Relaxed structures from a DFT study of the reaction O-HfCl3* + H2O → O-HfCl2(OH)* + HCl (co-reactant's ligand exchange; following O-H* + HfCl4 → O-HfCl3* + HCl; the grafted Hf is bonded to one O and two OH of the surface) on hydroxylated α-Al2O3(0001), with 15.3 bridging OH per nm²

They can include metastable forms and reference structures, such as a clean host or a free molecule. Learned potentials proposed many of the starting structures, and made any amorphous part.

A slab (Al49Cl2H21HfO85), relaxed in r2SCAN+rVV10 with the first 35 atoms held:
158
Lattice="12.5758 0 0 -6.2879 10.891 0 0 0 25" pbc="T T F"
Al 0.001 0 6
Al 8.085 1.556 6
Al 3.594 3.112 6
Al -0.897 4.668 6
Al 7.187 6.224 6
Al 2.696 7.78 6
Al -1.796 9.335 6
O 11.002 0.59 6.137
O 1.299 1.069 6.137
O 3.871 1.453 6.137
O 6.511 2.146 6.137
O 9.383 2.625 6.137
O -0.621 3.009 6.137
O 2.019 3.702 6.137
O 4.892 4.181 6.137
O 7.464 4.565 6.137
O -2.472 5.258 6.137
O 0.401 5.737 6.137
O 2.972 6.121 6.137
O 5.612 6.814 6.137
O -4.091 7.293 6.137
O -1.519 7.677 6.137
O 1.121 8.369 6.137
O 3.994 8.848 6.137
O 6.565 9.233 6.137
O -3.37 9.925 6.137
O -0.498 10.404 6.137
O 2.074 10.789 6.137
Al 5.391 1.038 7.002
Al 0.899 2.594 7.002
Al 8.984 4.149 7.002
Al 4.492 5.705 7.002
Al 0.001 7.261 7.002
Al -4.491 8.817 7.002
Al 3.594 10.373 7.002
Al 2.695 0.516 7.28
Al 10.78 2.074 7.282
Al 6.292 3.631 7.281
Al 1.796 5.187 7.276
Al -2.695 6.744 7.281
Al 5.392 8.299 7.283
Al 0.899 9.857 7.281
O 4.276 0.068 8.28
O 6.79 0.562 8.279
O 9.6 0.934 8.279
O -0.214 1.618 8.282
O 2.298 2.113 8.274
O 5.11 2.491 8.278
O 7.871 3.178 8.283
O 10.383 3.669 8.279
O 0.614 4.044 8.278
O 3.378 4.732 8.278
O 5.89 5.225 8.281
O 8.701 5.599 8.281
O -1.118 6.292 8.275
O 1.398 6.786 8.274
O 4.206 7.154 8.279
O 6.971 7.842 8.281
O -3.093 8.338 8.277
O -0.287 8.715 8.279
O 2.478 9.403 8.28
O 4.992 9.893 8.28
O -4.775 10.265 8.278
Al 3.599 3.106 9.134
Al -0.906 4.668 9.148
Al 2.694 7.784 9.148
Al 8.091 1.557 9.156
Al 7.19 6.222 9.154
Al -1.804 9.339 9.154
Al 6.292 10.882 9.159
Al 5.395 1.037 9.615
Al 0.894 2.573 9.604
Al 8.985 4.152 9.621
Al 4.497 5.71 9.607
Al -0.014 7.283 9.598
Al -4.493 8.814 9.619
Al 3.597 10.375 9.617
O 2.209 3.59 10.446
O 0.201 5.643 10.431
O 8.366 0.13 10.461
O 11.19 0.478 10.471
O 1.119 0.952 10.461
O 3.868 1.675 10.457
O 6.696 2.04 10.472
O 9.207 2.526 10.476
O -0.604 3.23 10.471
O 4.694 4.08 10.478
O 7.462 4.788 10.471
O -2.278 5.137 10.478
O 2.956 6.334 10.453
O 5.798 6.703 10.464
O 8.305 7.182 10.47
O -1.525 7.899 10.464
O 1.303 8.258 10.47
O 3.809 8.734 10.462
O 6.564 9.449 10.471
O -3.182 9.809 10.466
O -0.677 10.298 10.465
Al 1.761 5.181 11.251
Al 2.701 0.503 11.405
Al 10.793 2.071 11.405
Al 6.292 3.632 11.405
Al -2.689 6.729 11.401
Al 5.39 8.29 11.423
Al 0.911 9.872 11.39
Al 12.56 0.008 11.733
Al 8.073 1.59 11.731
Al 3.577 3.106 11.694
Al -0.859 4.655 11.735
Al 7.162 6.245 11.721
Al 2.694 7.817 11.725
Al -1.798 9.342 11.723
O -1.27 6.22 12.548
O 4.203 7.314 12.544
O 6.939 0.459 12.607
O 9.611 1.115 12.577
O -0.406 1.535 12.626
O 2.426 2.017 12.557
O 5.098 2.675 12.57
O 7.656 3.107 12.633
O -1.988 3.552 12.639
O 0.698 4.35 12.628
O 3.176 4.694 12.625
O 6.008 5.126 12.595
H 3.963 5.284 12.648
O 8.69 5.771 12.599
O 1.544 6.695 12.643
H 0.632 7.061 12.614
O 6.769 7.761 12.63
O -2.939 8.221 12.606
O -0.246 8.879 12.573
O 2.277 9.337 12.608
O 5.128 9.78 12.598
O -4.763 10.435 12.579
O -2.214 10.862 12.622
H 4.816 0.594 12.669
H 0.361 2.131 12.663
H 8.395 3.737 12.683
H 7.51 8.389 12.651
H 3.039 9.938 12.655
H 7.312 0.182 13.448
H 9.776 1.355 13.489
H 2.613 1.877 13.491
H 5.254 2.834 13.501
H -1.591 3.261 13.466
H 6.32 4.878 13.468
H 8.753 6.092 13.5
H -1.356 6.167 13.506
H 4.217 7.262 13.509
H -2.636 8.058 13.501
H -0.105 9.146 13.483
H 5.411 9.494 13.469
H -4.598 10.681 13.49
Hf 1.706 5.1 14.204
O 3.173 6.278 14.9
Cl 2.202 3.135 15.513
Cl -0.186 5.936 15.474
H 3.393 6.299 15.834

A slab (Al49Cl2H21HfO85), relaxed in r2SCAN+rVV10 with the first 35 atoms held:
158
Lattice="12.5758 0 0 -6.2879 10.891 0 0 0 25" pbc="T T F"
Al 0.001 0 6
Al 8.085 1.556 6
Al 3.594 3.112 6
Al -0.897 4.668 6
Al 7.187 6.224 6
Al 2.696 7.78 6
Al -1.796 9.335 6
O 11.002 0.59 6.137
O 1.299 1.069 6.137
O 3.871 1.453 6.137
O 6.511 2.146 6.137
O 9.383 2.625 6.137
O -0.621 3.009 6.137
O 2.019 3.702 6.137
O 4.892 4.181 6.137
O 7.464 4.565 6.137
O -2.472 5.258 6.137
O 0.401 5.737 6.137
O 2.972 6.121 6.137
O 5.612 6.814 6.137
O -4.091 7.293 6.137
O -1.519 7.677 6.137
O 1.121 8.369 6.137
O 3.994 8.848 6.137
O 6.565 9.233 6.137
O -3.37 9.925 6.137
O -0.498 10.404 6.137
O 2.074 10.788 6.137
Al 5.39 1.038 7.002
Al 0.899 2.594 7.002
Al 8.984 4.149 7.002
Al 4.492 5.705 7.002
Al 0.001 7.261 7.002
Al -4.49 8.817 7.002
Al 3.594 10.373 7.002
Al 2.695 0.517 7.281
Al 10.78 2.073 7.281
Al 6.291 3.631 7.281
Al 1.796 5.188 7.277
Al -2.695 6.744 7.281
Al 5.392 8.299 7.283
Al 0.899 9.857 7.281
O 4.276 0.068 8.282
O 6.79 0.562 8.279
O 9.599 0.934 8.278
O -0.214 1.618 8.281
O 2.298 2.114 8.275
O 5.109 2.491 8.28
O 7.87 3.178 8.283
O 10.382 3.669 8.277
O 0.614 4.045 8.276
O 3.378 4.734 8.278
O 5.891 5.225 8.28
O 8.701 5.599 8.281
O -1.118 6.292 8.275
O 1.399 6.786 8.277
O 4.206 7.154 8.28
O 6.972 7.843 8.28
O -3.091 8.339 8.278
O -0.286 8.714 8.281
O 2.477 9.403 8.281
O 4.992 9.893 8.279
O -4.774 10.265 8.278
Al 3.598 3.108 9.136
Al -0.906 4.667 9.142
Al 8.089 1.556 9.156
Al 7.191 6.224 9.153
Al 2.695 7.785 9.151
Al -1.803 9.34 9.157
Al -6.283 10.883 9.158
Al 5.392 1.037 9.618
Al 0.895 2.573 9.606
Al 8.983 4.151 9.62
Al 4.499 5.709 9.606
Al -0.014 7.282 9.6
Al -4.489 8.816 9.619
Al 3.596 10.374 9.616
O 2.21 3.597 10.441
O 0.201 5.641 10.433
O 8.365 0.128 10.462
O 11.189 0.476 10.469
O 1.118 0.952 10.463
O 3.865 1.675 10.463
O 6.695 2.039 10.473
O 9.205 2.524 10.473
O -0.61 3.228 10.464
O 4.696 4.08 10.477
O 7.462 4.789 10.471
O -2.28 5.139 10.475
O 2.961 6.336 10.459
O 5.801 6.704 10.458
O 8.307 7.183 10.47
O -1.524 7.898 10.466
O 1.304 8.253 10.476
O 3.807 8.734 10.461
O 6.566 9.45 10.468
O -3.181 9.811 10.471
O -0.676 10.297 10.467
Al 1.763 5.184 11.251
Al 2.7 0.506 11.421
Al 10.788 2.068 11.402
Al 6.294 3.633 11.408
Al -2.689 6.731 11.403
Al 5.393 8.293 11.406
Al 0.913 9.868 11.393
Al 12.558 0.009 11.731
Al 8.071 1.588 11.731
Al 3.581 3.106 11.695
Al -0.874 4.653 11.721
Al 7.163 6.245 11.719
Al 2.692 7.808 11.734
Al -1.796 9.343 11.726
O 4.217 7.307 12.537
O 6.943 0.455 12.611
O 9.609 1.111 12.575
O -0.411 1.536 12.623
O 2.426 2.027 12.553
H 0.352 2.137 12.647
O 5.102 2.676 12.571
O 7.658 3.106 12.633
O -1.997 3.55 12.631
O 0.682 4.316 12.609
O 3.171 4.692 12.623
O 6.008 5.128 12.59
H 3.945 5.3 12.647
O 8.691 5.773 12.599
O -1.268 6.213 12.55
H 0.651 7.047 12.646
O 6.767 7.762 12.625
O -2.936 8.22 12.609
O -0.244 8.877 12.577
O 2.28 9.329 12.614
O 5.128 9.777 12.595
O -4.767 10.438 12.585
O -2.214 10.858 12.628
H 4.809 0.598 12.68
H 8.396 3.735 12.684
O 1.558 6.673 12.663
H 7.508 8.39 12.653
H 3.042 9.931 12.659
H 7.319 0.181 13.451
H 9.776 1.353 13.486
H 2.469 2.008 13.517
H 5.259 2.846 13.499
H -1.607 3.269 13.464
H 6.296 4.901 13.477
H -1.369 6.137 13.505
H 8.748 6.092 13.501
H 4.318 7.351 13.493
H -2.627 8.052 13.501
H -0.105 9.153 13.484
H 5.425 9.497 13.464
H -4.599 10.694 13.492
Hf 1.665 4.96 14.199
O 2.026 3.215 15.037
Cl 3.408 6.208 15.4
Cl -0.246 5.755 15.471
H 2.373 3.078 15.921

A slab (Al49Cl2H21HfO85), relaxed in r2SCAN+rVV10 with the first 35 atoms held:
158
Lattice="12.5758 0 0 -6.2879 10.891 0 0 0 25" pbc="T T F"
Al 0.001 0 6
Al 8.085 1.556 6
Al 3.594 3.112 6
Al -0.897 4.668 6
Al 7.187 6.224 6
Al 2.696 7.78 6
Al -1.796 9.335 6
O 11.002 0.59 6.137
O 1.299 1.069 6.137
O 3.871 1.453 6.137
O 6.511 2.146 6.137
O 9.383 2.625 6.137
O -0.621 3.009 6.137
O 2.019 3.702 6.137
O 4.892 4.181 6.137
O 7.464 4.565 6.137
O -2.472 5.258 6.137
O 0.401 5.737 6.137
O 2.972 6.121 6.137
O 5.612 6.814 6.137
O -4.091 7.293 6.137
O -1.519 7.677 6.137
O 1.121 8.369 6.137
O 3.994 8.848 6.137
O 6.565 9.233 6.137
O -3.37 9.925 6.137
O -0.498 10.404 6.137
O 2.074 10.789 6.137
Al 5.391 1.038 7.002
Al 0.899 2.594 7.002
Al 8.984 4.149 7.002
Al 4.492 5.705 7.002
Al 0.001 7.261 7.002
Al -4.491 8.817 7.002
Al 3.594 10.373 7.002
Al 2.695 0.517 7.281
Al 10.78 2.073 7.281
Al 6.291 3.63 7.281
Al 1.796 5.187 7.276
Al -2.695 6.744 7.28
Al 5.392 8.299 7.283
Al 0.899 9.857 7.281
O 4.276 0.068 8.281
O 6.79 0.561 8.279
O 9.599 0.934 8.279
O -0.214 1.618 8.281
O 2.298 2.113 8.274
O 5.109 2.49 8.28
O 7.87 3.178 8.283
O 10.382 3.669 8.277
O 0.614 4.045 8.277
O 3.378 4.733 8.278
O 5.891 5.225 8.28
O 8.701 5.599 8.28
O -1.118 6.292 8.275
O 1.399 6.786 8.277
O 4.206 7.154 8.279
O 6.972 7.843 8.28
O -3.092 8.339 8.277
O -0.286 8.715 8.281
O 2.477 9.402 8.281
O 4.992 9.893 8.279
O -4.774 10.265 8.278
Al 3.598 3.107 9.136
Al -0.906 4.667 9.142
Al 8.089 1.556 9.156
Al 7.191 6.223 9.153
Al 2.695 7.785 9.15
Al -1.803 9.34 9.156
Al -6.284 10.883 9.158
Al 5.392 1.037 9.618
Al 0.895 2.573 9.606
Al 8.982 4.15 9.62
Al 4.499 5.708 9.606
Al -0.014 7.282 9.6
Al -4.49 8.816 9.619
Al 3.596 10.374 9.616
O 2.209 3.597 10.441
O 0.201 5.641 10.433
O 8.365 0.128 10.462
O 11.189 0.476 10.469
O 1.118 0.952 10.463
O 3.865 1.674 10.463
O 6.695 2.039 10.473
O 9.204 2.523 10.473
O -0.61 3.228 10.464
O 4.696 4.08 10.478
O 7.462 4.789 10.471
O -2.28 5.139 10.474
O 2.961 6.336 10.458
O 5.8 6.703 10.458
O 8.306 7.183 10.47
O -1.524 7.899 10.466
O 1.304 8.253 10.475
O 3.807 8.734 10.461
O 6.566 9.45 10.468
O -3.182 9.811 10.471
O -0.676 10.297 10.467
Al 1.763 5.185 11.252
Al 2.7 0.505 11.421
Al 10.788 2.068 11.402
Al 6.293 3.633 11.408
Al -2.689 6.731 11.403
Al 5.393 8.292 11.406
Al 0.913 9.867 11.393
Al 12.558 0.009 11.731
Al 8.071 1.587 11.732
Al 3.581 3.106 11.695
Al -0.874 4.652 11.721
Al 7.162 6.245 11.72
Al 2.692 7.808 11.733
Al -1.796 9.342 11.726
O -1.268 6.213 12.55
O 4.216 7.306 12.537
O 6.943 0.455 12.611
O 9.61 1.11 12.575
O -0.411 1.536 12.624
O 2.426 2.026 12.553
H 0.351 2.136 12.648
O 5.102 2.675 12.571
O 7.658 3.105 12.633
O -1.998 3.551 12.631
O 0.682 4.316 12.609
O 3.172 4.691 12.624
O 6.008 5.128 12.59
H 3.945 5.3 12.648
O 8.691 5.772 12.598
H 0.65 7.045 12.644
O 6.766 7.762 12.625
O -2.937 8.22 12.608
O -0.244 8.877 12.577
O 2.28 9.329 12.614
O 5.127 9.776 12.595
O -4.767 10.437 12.584
O -2.215 10.858 12.628
H 4.808 0.598 12.68
H 8.396 3.735 12.683
O 1.558 6.672 12.662
H 7.507 8.39 12.652
H 3.042 9.931 12.658
H 7.32 0.179 13.45
H 9.777 1.35 13.486
H 2.472 2.005 13.517
H 5.26 2.846 13.499
H -1.609 3.269 13.464
H 6.294 4.901 13.477
H -1.366 6.141 13.505
H 8.751 6.084 13.502
H 4.318 7.352 13.492
H -2.634 8.054 13.502
H -0.104 9.151 13.484
H 5.425 9.496 13.464
H -4.599 10.693 13.492
Hf 1.665 4.959 14.199
O 2.025 3.215 15.041
Cl 3.406 6.209 15.4
Cl -0.246 5.757 15.47
H 2.371 3.079 15.925
